Relaxed structures from a DFT study of the Σ21 (541)[-111] symmetric tilt grain boundary in CsCl-type IrAl

They can include metastable forms and reference structures, such as a clean host or a free molecule. Learned potentials proposed many of the starting structures, and made any amorphous part.

One form of the boundary (56 Al and 56 Ir atoms), relaxed in r2SCAN:
112
Lattice="5.1851 0 0 0 11.201 0 0 0 26.573" pbc="T T T"
Al 1.732 9.815 0.142
Ir 4.315 9.812 0.13
Ir 0.846 0.975 0.551
Al 3.427 0.961 0.575
Ir 2.611 3.376 1.025
Al 0.005 3.398 1.076
Al 1.734 5.8 1.525
Ir 4.318 5.791 1.487
Ir 0.85 8.237 1.956
Al 3.464 8.252 2.007
Ir 2.542 10.589 2.473
Al 5.136 10.541 2.555
Al 1.662 1.738 2.818
Ir 4.293 1.738 2.806
Ir 0.888 4.205 3.316
Al 3.498 4.387 3.573
Al 0.033 6.64 3.726
Ir 2.558 6.736 3.732
Ir 4.203 8.96 4.397
Al 1.615 8.876 4.843
Ir 0.788 0.11 4.854
Al 3.376 0.109 4.885
Ir 2.56 2.518 4.932
Al 5.133 2.544 4.959
Ir 4.273 6.4 5.938
Al 1.664 6.226 5.951
Al 3.444 4.107 6.567
Ir 0.867 3.95 6.728
Al 1.654 1.437 6.977
Ir 4.267 1.378 6.996
Al 5.076 10.02 6.981
Ir 2.497 10.18 7.179
Al 3.375 7.803 7.738
Ir 0.821 7.731 7.87
Al 1.797 5.436 8.487
Ir 4.381 5.416 8.519
Al 5.167 3.001 8.842
Ir 2.6 2.989 8.868
Al 3.403 0.549 9.194
Ir 0.826 0.582 9.232
Al 1.691 9.402 9.58
Ir 4.272 9.42 9.639
Ir 2.599 7.048 10.227
Al 0.01 7.051 10.199
Ir 0.878 4.589 10.74
Al 3.46 4.608 10.699
Al 1.713 2.178 11.106
Ir 4.31 2.184 11.13
Ir 2.572 11 11.534
Al 5.167 10.993 11.518
Ir 0.852 8.631 12.008
Al 3.458 8.632 12.016
Al 1.732 6.223 12.503
Ir 4.318 6.221 12.507
Ir 2.598 3.791 12.977
Al 5.181 3.789 12.996
Ir 0.871 1.389 13.416
Al 3.453 1.386 13.429
Ir 4.339 10.226 13.837
Al 1.759 10.24 13.862
Ir 2.574 7.825 14.311
Al 5.18 7.803 14.363
Ir 0.867 5.41 14.774
Al 3.451 5.401 14.811
Ir 4.335 2.964 15.242
Al 1.721 2.949 15.293
Ir 2.643 0.612 15.76
Al 0.049 0.66 15.841
Ir 0.892 9.463 16.092
Al 3.523 9.463 16.104
Ir 4.297 6.996 16.603
Al 1.687 6.814 16.859
Ir 2.627 4.465 17.018
Al 5.152 4.561 17.013
Ir 0.982 2.241 17.683
Al 3.57 2.325 18.13
Ir 4.397 11.091 18.14
Al 0.052 8.657 18.246
Ir 2.625 8.683 18.219
Al 1.809 11.092 18.171
Ir 0.912 4.801 19.225
Al 3.521 4.975 19.238
Al 1.741 7.094 19.853
Ir 4.318 7.251 20.015
Al 0.11 1.181 20.268
Ir 0.918 9.823 20.283
Al 3.531 9.764 20.264
Ir 2.688 1.021 20.466
Al 1.81 3.398 21.024
Ir 4.364 3.47 21.157
Ir 0.804 5.785 21.806
Al 3.388 5.765 21.773
Al 0.018 8.2 22.129
Ir 2.585 8.212 22.155
Ir 4.359 10.619 22.519
Al 1.782 10.652 22.481
Ir 0.913 1.781 22.926
Al 3.494 1.799 22.867
Al 5.175 4.15 23.486
Ir 2.586 4.153 23.513
Al 1.725 6.593 23.985
Ir 4.307 6.612 24.027
Ir 0.875 9.017 24.416
Al 3.473 9.023 24.393
Al 0.018 0.208 24.805
Ir 2.613 0.202 24.82
Al 1.727 2.569 25.302
Ir 4.333 2.57 25.294
Ir 0.867 4.98 25.793
Al 3.453 4.978 25.789
Al 0.004 7.412 26.283
Ir 2.588 7.41 26.264

One form of the boundary (52 Al and 52 Ir atoms), relaxed in r2SCAN:
104
Lattice="5.1851 0 0 0 11.201 0 0 0 24.9239" pbc="T T T"
Ir 0.911 10.264 0.227
Al 3.503 10.264 0.232
Al 0.035 1.464 0.751
Ir 2.609 1.47 0.761
Al 1.74 3.816 1.198
Ir 4.341 3.822 1.185
Ir 0.919 6.219 1.584
Al 3.499 6.229 1.625
Al 0.048 8.654 2.023
Ir 2.642 8.651 1.99
Ir 4.369 11.07 2.527
Al 1.779 11.073 2.579
Ir 0.849 2.237 3.139
Al 3.45 2.196 3.235
Ir 2.591 4.608 3.459
Al 5.163 4.597 3.473
Ir 4.366 7.09 3.827
Al 1.792 7.14 3.885
Ir 0.928 9.448 4.229
Al 3.55 9.394 4.293
Ir 2.563 0.443 4.907
Al 5.137 0.654 5.208
Al 1.678 3.042 5.632
Ir 4.259 3.134 5.562
Ir 0.84 5.612 5.556
Al 3.424 5.624 5.565
Ir 0.752 9.85 6.758
Al 3.361 10.05 6.819
Al 1.705 7.484 7.005
Ir 4.278 7.403 7.131
Ir 2.524 4.854 7.689
Al 5.071 4.863 7.679
Al 3.377 2.383 7.871
Ir 0.788 2.545 8.1
Al 1.665 0.219 8.47
Ir 4.263 0.17 8.696
Ir 2.538 8.961 9.028
Al 5.134 8.97 8.998
Al 3.412 6.569 9.398
Ir 0.825 6.557 9.459
Al 1.637 4.125 9.924
Ir 4.223 4.167 9.963
Ir 2.527 1.761 10.403
Al 5.135 1.776 10.395
Ir 0.852 10.532 10.911
Al 3.413 10.543 10.88
Al 1.692 8.157 11.317
Ir 4.285 8.151 11.327
Ir 2.531 5.781 11.777
Al 5.135 5.77 11.757
Ir 0.798 3.37 12.223
Al 3.394 3.361 12.216
Al 1.682 0.937 12.694
Ir 4.274 0.937 12.689
Ir 2.576 9.731 13.223
Al 5.15 9.737 13.213
Ir 0.844 7.379 13.647
Al 3.445 7.386 13.659
Ir 4.266 4.982 14.046
Al 1.686 4.972 14.087
Ir 2.543 2.55 14.452
Al 5.137 2.547 14.485
Ir 0.816 0.131 14.989
Al 3.406 0.128 15.041
Ir 4.336 8.964 15.601
Al 1.735 9.006 15.697
Al 0.022 6.604 15.935
Ir 2.594 6.593 15.921
Ir 0.819 4.111 16.289
Al 3.393 4.061 16.347
Ir 4.257 1.753 16.691
Al 1.636 1.807 16.755
Ir 2.622 10.758 17.368
Al 0.048 10.547 17.67
Al 1.761 5.577 18.027
Ir 4.345 5.589 18.018
Ir 0.926 8.067 18.024
Al 3.507 8.159 18.094
Ir 4.433 1.351 19.22
Al 1.824 1.151 19.281
Al 3.48 3.717 19.467
Ir 0.907 3.798 19.593
Al 0.114 6.338 20.141
Ir 2.661 6.347 20.151
Al 1.808 8.818 20.333
Ir 4.397 8.656 20.562
Al 3.52 10.982 20.932
Ir 0.922 11.031 21.158
Al 0.051 2.231 21.46
Ir 2.647 2.24 21.489
Al 1.773 4.632 21.859
Ir 4.36 4.644 21.921
Ir 0.962 7.034 22.425
Al 3.548 7.076 22.386
Al 0.05 9.425 22.857
Ir 2.658 9.44 22.865
Al 1.772 0.658 23.342
Ir 4.333 0.669 23.373
Al 3.493 3.044 23.779
Ir 0.9 3.05 23.789
Al 0.05 5.431 24.219
Ir 2.655 5.42 24.239
Al 1.791 7.84 24.678
Ir 4.387 7.831 24.685

One form of the boundary (52 Al and 52 Ir atoms), relaxed in r2SCAN:
104
Lattice="5.1851 0 0 0 11.201 0 0 0 24.9108" pbc="T T T"
Al 0.843 9.59 0.216
Ir 3.442 9.597 0.213
Al 2.571 0.795 0.703
Ir 5.162 0.796 0.684
Ir 1.723 3.207 1.13
Al 4.317 3.204 1.144
Ir 3.473 5.6 1.599
Al 0.878 5.608 1.656
Ir 0 7.994 2.084
Al 2.595 8.027 2.115
Ir 1.684 10.401 2.498
Al 4.266 10.365 2.531
Al 0.843 1.622 3.027
Ir 3.429 1.621 2.957
Ir 5.168 3.989 3.4
Al 2.559 3.968 3.454
Ir 1.742 6.431 3.893
Al 4.331 6.416 4.049
Ir 3.505 8.762 4.396
Al 0.881 8.74 4.631
Ir 5.127 11.182 4.706
Al 2.51 0.045 4.765
Ir 1.642 2.416 5.331
Al 4.27 2.267 5.629
Al 0.882 4.833 5.637
Ir 3.431 4.668 5.654
Al 4.27 7.867 6.826
Ir 3.431 10.268 6.801
Al 0.882 10.434 6.818
Ir 1.642 8.017 7.125
Al 2.51 5.646 7.691
Ir 5.127 5.581 7.749
Al 0.881 3.14 7.824
Ir 3.505 3.162 8.059
Al 4.331 0.816 8.406
Ir 1.742 0.83 8.562
Al 2.559 9.569 9.001
Ir 5.168 9.589 9.055
Al 0.843 7.223 9.428
Ir 3.429 7.222 9.499
Al 4.266 4.765 9.924
Ir 1.684 4.8 9.957
Al 2.595 2.426 10.341
Ir 0 2.393 10.371
Al 0.878 0.008 10.799
Ir 3.473 0 10.856
Ir 1.723 8.808 11.325
Al 4.317 8.805 11.311
Al 2.571 6.396 11.752
Ir 5.162 6.397 11.771
Al 0.843 3.989 12.239
Ir 3.442 3.997 12.243
Ir 1.743 1.604 12.668
Al 4.342 1.611 12.671
Ir 0.023 10.405 13.139
Al 2.614 10.406 13.159
Al 0.868 7.997 13.599
Ir 3.463 7.994 13.585
Ir 1.712 5.601 14.055
Al 4.307 5.593 14.112
Ir 0 3.207 14.54
Al 2.59 3.174 14.57
Al 0.919 0.836 14.986
Ir 3.501 0.8 14.954
Ir 1.756 9.58 15.412
Al 4.342 9.579 15.482
Ir 0.017 7.212 15.856
Al 2.626 7.233 15.91
Ir 3.444 4.77 16.348
Al 0.854 4.785 16.505
Ir 1.68 2.439 16.852
Al 4.304 2.461 17.086
Ir 0.058 0.019 17.161
Al 2.675 11.156 17.22
Ir 3.543 8.785 17.786
Al 4.304 6.368 18.093
Ir 1.754 6.533 18.109
Al 0.915 8.934 18.085
Al 4.304 0.767 19.274
Ir 1.754 0.933 19.257
Al 0.915 3.334 19.281
Ir 3.543 3.184 19.58
Al 2.675 5.556 20.146
Ir 0.058 5.62 20.205
Al 4.304 8.061 20.28
Ir 1.68 8.039 20.514
Al 0.854 10.385 20.862
Ir 3.444 10.371 21.018
Ir 0.017 1.612 21.511
Al 2.626 1.633 21.457
Al 4.342 3.978 21.884
Ir 1.756 3.979 21.954
Al 0.919 6.436 22.38
Ir 3.501 6.401 22.413
Ir 0 8.808 22.826
Al 2.59 8.775 22.796
Ir 1.712 0 23.311
Al 4.307 11.194 23.255
Al 0.868 2.396 23.767
Ir 3.463 2.393 23.781
Ir 0.023 4.804 24.227
Al 2.614 4.805 24.208
Ir 1.743 7.204 24.698
Al 4.342 7.212 24.695

One form of the boundary (106 Al and 106 Ir atoms), relaxed in r2SCAN:
212
Lattice="10.3701 0 0 5.1851 11.201 0 0 0 25.3369" pbc="T T T"
Al 6.901 0.6 0.234
Ir 9.476 0.591 0.237
Al 1.7 0.599 0.269
Ir 4.303 0.587 0.257
Ir 6.009 2.988 0.722
Al 8.608 2.989 0.69
Ir 11.174 2.992 0.719
Al 3.408 2.987 0.754
Ir 2.556 5.381 1.128
Ir 7.74 5.367 1.103
Al 10.327 5.361 1.094
Al 5.149 5.366 1.178
Ir 9.516 7.774 1.544
Ir 4.318 7.781 1.555
Al 6.908 7.783 1.593
Al 12.094 7.796 1.606
Ir 6.025 10.198 2.036
Al 8.615 10.197 2.039
Ir 11.219 10.185 2.008
Al 13.815 10.204 2.07
Ir 7.736 1.413 2.539
Ir 2.515 1.385 2.554
Al 5.11 1.418 2.615
Al 10.342 1.4 2.633
Ir 4.257 3.794 3.023
Ir 9.434 3.77 3.024
Al 6.836 3.741 3.098
Al 12.048 3.717 3.094
Ir 11.194 6.13 3.335
Al 8.568 6.14 3.35
Al 3.427 6.155 3.41
Ir 6.058 6.164 3.405
Al 5.226 8.639 3.839
Ir 7.821 8.599 3.791
Ir 12.966 8.6 3.856
Al 10.4 8.726 4.03
Al 12.014 11.03 4.25
Ir 9.368 11.008 4.291
Ir 14.648 10.995 4.384
Al 6.823 10.972 4.539
Ir 5.864 2.167 4.958
Ir 11.202 2.182 4.984
Al 8.585 2.149 5.122
Ir 2.548 4.534 5.359
Ir 7.705 4.54 5.356
Al 5.108 4.562 5.364
Al 10.296 4.552 5.376
Al 12.066 6.914 5.456
Ir 4.388 7.037 5.511
Ir 9.424 6.961 5.458
Al 3.354 1.706 5.787
Al 6.91 7.304 5.775
Ir 7.816 9.66 6.424
Ir 10.926 10.819 6.448
Al 13.348 10.773 6.436
Al 5.209 9.333 6.468
Al 10.362 8.48 7.05
Ir 13.004 8.396 7.128
Al 6.822 3.222 7.434
Al 3.419 5.851 7.441
Al 1.624 3.31 7.487
Ir 6.026 5.702 7.462
Al 8.572 5.815 7.456
Ir 11.184 5.807 7.464
Ir 4.215 3.365 7.615
Ir 9.434 3.363 7.622
Al 10.275 0.979 8.095
Ir 2.47 0.973 8.161
Al 5.094 1.058 8.26
Ir 7.724 0.98 8.373
Al 8.686 9.844 8.744
Ir 6.067 9.897 8.762
Ir 11.297 9.831 8.949
Al 13.916 9.848 8.873
Al 6.936 7.514 8.993
Ir 4.363 7.414 9.255
Ir 9.516 7.416 9.263
Al 12.12 7.435 9.26
Al 5.143 4.977 9.643
Al 10.327 4.969 9.643
Ir 2.566 4.988 9.651
Ir 7.758 4.991 9.669
Al 3.413 2.584 9.979
Al 8.626 2.633 10.028
Ir 11.206 2.615 10.037
Ir 6.004 2.639 10.077
Al 1.744 0.231 10.558
Ir 4.319 0.224 10.611
Al 6.926 0.242 10.643
Ir 9.533 0.243 10.637
Al 5.231 9.022 11.043
Ir 7.811 9.011 11.062
Al 10.389 9.003 11.106
Ir 13.004 9.009 11.151
Al 3.491 6.616 11.487
Ir 6.084 6.619 11.484
Al 8.657 6.611 11.488
Ir 11.263 6.598 11.549
Ir 4.299 4.212 11.935
Al 6.903 4.214 11.945
Ir 9.508 4.209 11.946
Al 12.098 4.204 11.938
Ir 2.59 1.823 12.389
Al 5.193 1.836 12.385
Ir 7.788 1.829 12.407
Al 10.388 1.826 12.407
Ir 6.079 10.61 12.905
Al 8.654 10.601 12.902
Ir 11.253 10.614 12.926
Al 13.855 10.602 12.937
Ir 4.381 8.209 13.388
Al 6.947 8.212 13.359
Ir 9.546 8.213 13.39
Al 12.147 8.214 13.422
Al 5.228 5.84 13.762
Ir 7.815 5.834 13.772
Al 10.406 5.835 13.846
Ir 13 5.82 13.796
Ir 6.039 3.427 14.212
Ir 11.237 3.421 14.223
Al 3.461 3.405 14.275
Al 8.647 3.418 14.261
Al 1.74 0.997 14.739
Ir 4.336 1.016 14.676
Al 6.941 1.004 14.708
Ir 9.53 1.003 14.705
Ir 7.819 9.788 15.208
Ir 13.04 9.816 15.222
Al 5.214 9.801 15.301
Al 10.446 9.783 15.283
Ir 6.121 7.431 15.692
Ir 11.298 7.407 15.691
Al 3.507 7.484 15.763
Al 8.719 7.46 15.766
Ir 4.361 5.071 16.004
Al 6.987 5.061 16.019
Ir 9.497 5.037 16.073
Al 12.128 5.046 16.078
Ir 2.59 2.601 16.525
Ir 7.734 2.602 16.459
Al 10.329 2.563 16.507
Al 5.156 2.475 16.699
Al 3.541 0.171 16.918
Ir 6.187 0.193 16.96
Ir 0.908 0.206 17.052
Al 8.732 0.229 17.208
Ir 9.691 9.034 17.627
Ir 4.354 9.019 17.652
Al 6.97 9.052 17.79
Al 5.26 6.649 18.045
Al 10.447 6.639 18.032
Ir 7.85 6.661 18.025
Ir 13.007 6.667 18.027
Ir 6.131 4.24 18.127
Al 3.489 4.287 18.124
Ir 11.167 4.164 18.179
Al 8.646 3.897 18.444
Al 12.201 9.495 18.455
Al 2.207 0.428 19.105
Ir 4.629 0.382 19.116
Ir 7.739 1.541 19.092
Al 10.347 1.868 19.137
Al 5.193 2.721 19.718
Ir 2.551 2.805 19.796
Al 12.136 5.35 20.109
Ir 4.372 5.394 20.132
Al 6.983 5.386 20.124
Ir 9.53 5.499 20.13
Al 8.733 7.979 20.102
Al 13.932 7.891 20.156
Ir 6.121 7.838 20.291
Ir 11.341 7.836 20.284
Al 5.28 10.222 20.764
Ir 13.086 10.228 20.829
Al 10.461 10.143 20.929
Ir 7.832 10.221 21.041
Ir 9.488 1.304 21.431
Al 6.869 1.357 21.413
Al 1.639 1.353 21.541
Ir 4.258 1.37 21.617
Al 8.619 3.687 21.662
Al 3.436 3.766 21.928
Ir 6.039 3.785 21.932
Ir 11.193 3.787 21.923
Al 5.228 6.232 22.311
Ir 7.798 6.21 22.337
Al 10.412 6.224 22.311
Ir 12.989 6.213 22.319
Al 12.142 8.618 22.648
Ir 4.35 8.586 22.705
Al 6.929 8.568 22.696
Ir 9.551 8.562 22.746
Al 13.811 10.97 23.226
Ir 6.022 10.958 23.305
Al 8.629 10.959 23.312
Ir 11.236 10.977 23.279
Ir 7.744 2.19 23.73
Al 10.324 2.179 23.711
Ir 2.551 2.192 23.82
Al 5.167 2.198 23.774
Ir 4.292 4.603 24.218
Al 6.898 4.59 24.157
Ir 9.471 4.582 24.152
Al 12.064 4.585 24.156
Al 3.457 6.997 24.606
Ir 6.048 6.992 24.615
Al 8.653 6.987 24.614
Ir 11.256 6.989 24.603
Al 5.167 9.375 25.076
Ir 7.767 9.372 25.075
Al 10.362 9.365 25.053
Ir 12.966 9.378 25.058

The cleaved cell (56 Al and 56 Ir atoms), relaxed in r2SCAN:
112
Lattice="5.1851 0 0 0 11.201 0 0 0 39.5731" pbc="T T F"
Al 3.397 3.75 6.956
Ir 0.808 3.715 7.095
Al 1.661 1.367 7.267
Ir 4.249 1.386 7.501
Al 5.152 10.212 7.679
Ir 2.557 10.263 7.938
Al 3.442 7.869 8.14
Ir 0.834 7.904 8.358
Al 1.71 5.521 8.549
Ir 4.277 5.48 8.713
Al 5.139 3.032 9.241
Ir 2.557 3.056 9.302
Al 3.415 0.642 9.682
Ir 0.83 0.658 9.745
Al 1.704 9.442 10.112
Ir 4.297 9.457 10.19
Al 5.178 7.048 10.537
Ir 2.59 7.044 10.598
Al 3.461 4.678 10.999
Ir 0.861 4.655 11.074
Al 1.706 2.249 11.538
Ir 4.299 2.255 11.565
Al 5.175 11.05 11.976
Ir 2.581 11.052 12.008
Ir 0.855 8.648 12.445
Al 3.445 8.639 12.436
Al 1.726 6.253 12.877
Ir 4.314 6.251 12.893
Ir 2.597 3.848 13.373
Al 0.002 3.851 13.367
Ir 0.873 1.441 13.853
Al 3.457 1.44 13.854
Al 1.753 10.269 14.283
Ir 4.337 10.264 14.275
Ir 2.574 7.85 14.73
Al 5.174 7.833 14.769
Ir 0.861 5.447 15.173
Al 3.45 5.442 15.206
Al 1.729 3.007 15.692
Ir 4.343 3.013 15.66
Al 0.053 0.692 16.247
Ir 2.647 0.655 16.191
Ir 0.893 9.496 16.515
Al 3.52 9.494 16.525
Ir 4.293 7.033 17.016
Al 1.69 6.881 17.223
Ir 2.617 4.523 17.428
Al 5.156 4.618 17.43
Ir 0.984 2.275 18.09
Al 3.563 2.309 18.316
Ir 2.625 8.711 18.642
Al 1.81 11.122 18.598
Ir 4.4 11.114 18.557
Al 0.056 8.68 18.667
Ir 0.909 4.793 19.657
Al 3.521 4.946 19.665
Al 1.745 7.093 20.255
Ir 4.317 7.256 20.418
Al 0.105 1.251 20.637
Al 3.534 9.787 20.687
Ir 0.916 9.853 20.7
Ir 2.688 1.041 20.896
Al 1.818 3.414 21.468
Ir 4.37 3.496 21.612
Ir 0.806 5.808 22.225
Al 3.388 5.79 22.194
Al 0.019 8.219 22.537
Ir 2.588 8.231 22.565
Ir 4.363 10.638 22.942
Al 1.785 10.677 22.898
Al 3.49 1.813 23.293
Ir 0.91 1.802 23.353
Ir 2.587 4.181 23.939
Al 5.179 4.182 23.921
Al 1.729 6.62 24.409
Ir 4.311 6.636 24.447
Ir 0.883 9.037 24.826
Al 3.477 9.041 24.81
Al 0.023 0.226 25.235
Ir 2.619 0.22 25.24
Al 1.718 2.589 25.703
Ir 4.322 2.597 25.709
Ir 0.868 5.013 26.219
Al 3.457 5.016 26.228
Al 0.012 7.43 26.71
Ir 2.595 7.429 26.69
Al 1.738 9.817 27.135
Ir 4.336 9.82 27.112
Ir 0.862 1.011 27.538
Al 3.45 1.008 27.571
Ir 2.574 3.412 28.004
Al 5.165 3.408 28.03
Ir 4.324 5.822 28.505
Al 1.74 5.845 28.581
Ir 0.876 8.215 28.976
Al 3.463 8.219 29.037
Ir 2.584 10.625 29.371
Al 5.174 10.608 29.455
Ir 4.296 1.817 29.812
Al 1.693 1.806 29.876
Ir 0.835 4.218 30.268
Al 3.418 4.191 30.329
Ir 2.56 6.644 30.86
Al 5.178 6.686 31.031
Ir 4.303 9.067 31.21
Al 1.725 9.037 31.431
Ir 0.842 0.232 31.625
Al 3.439 0.177 31.886
Ir 2.525 2.547 32.061
Al 5.124 2.534 32.297
Ir 4.268 4.88 32.476
Al 1.675 4.907 32.617
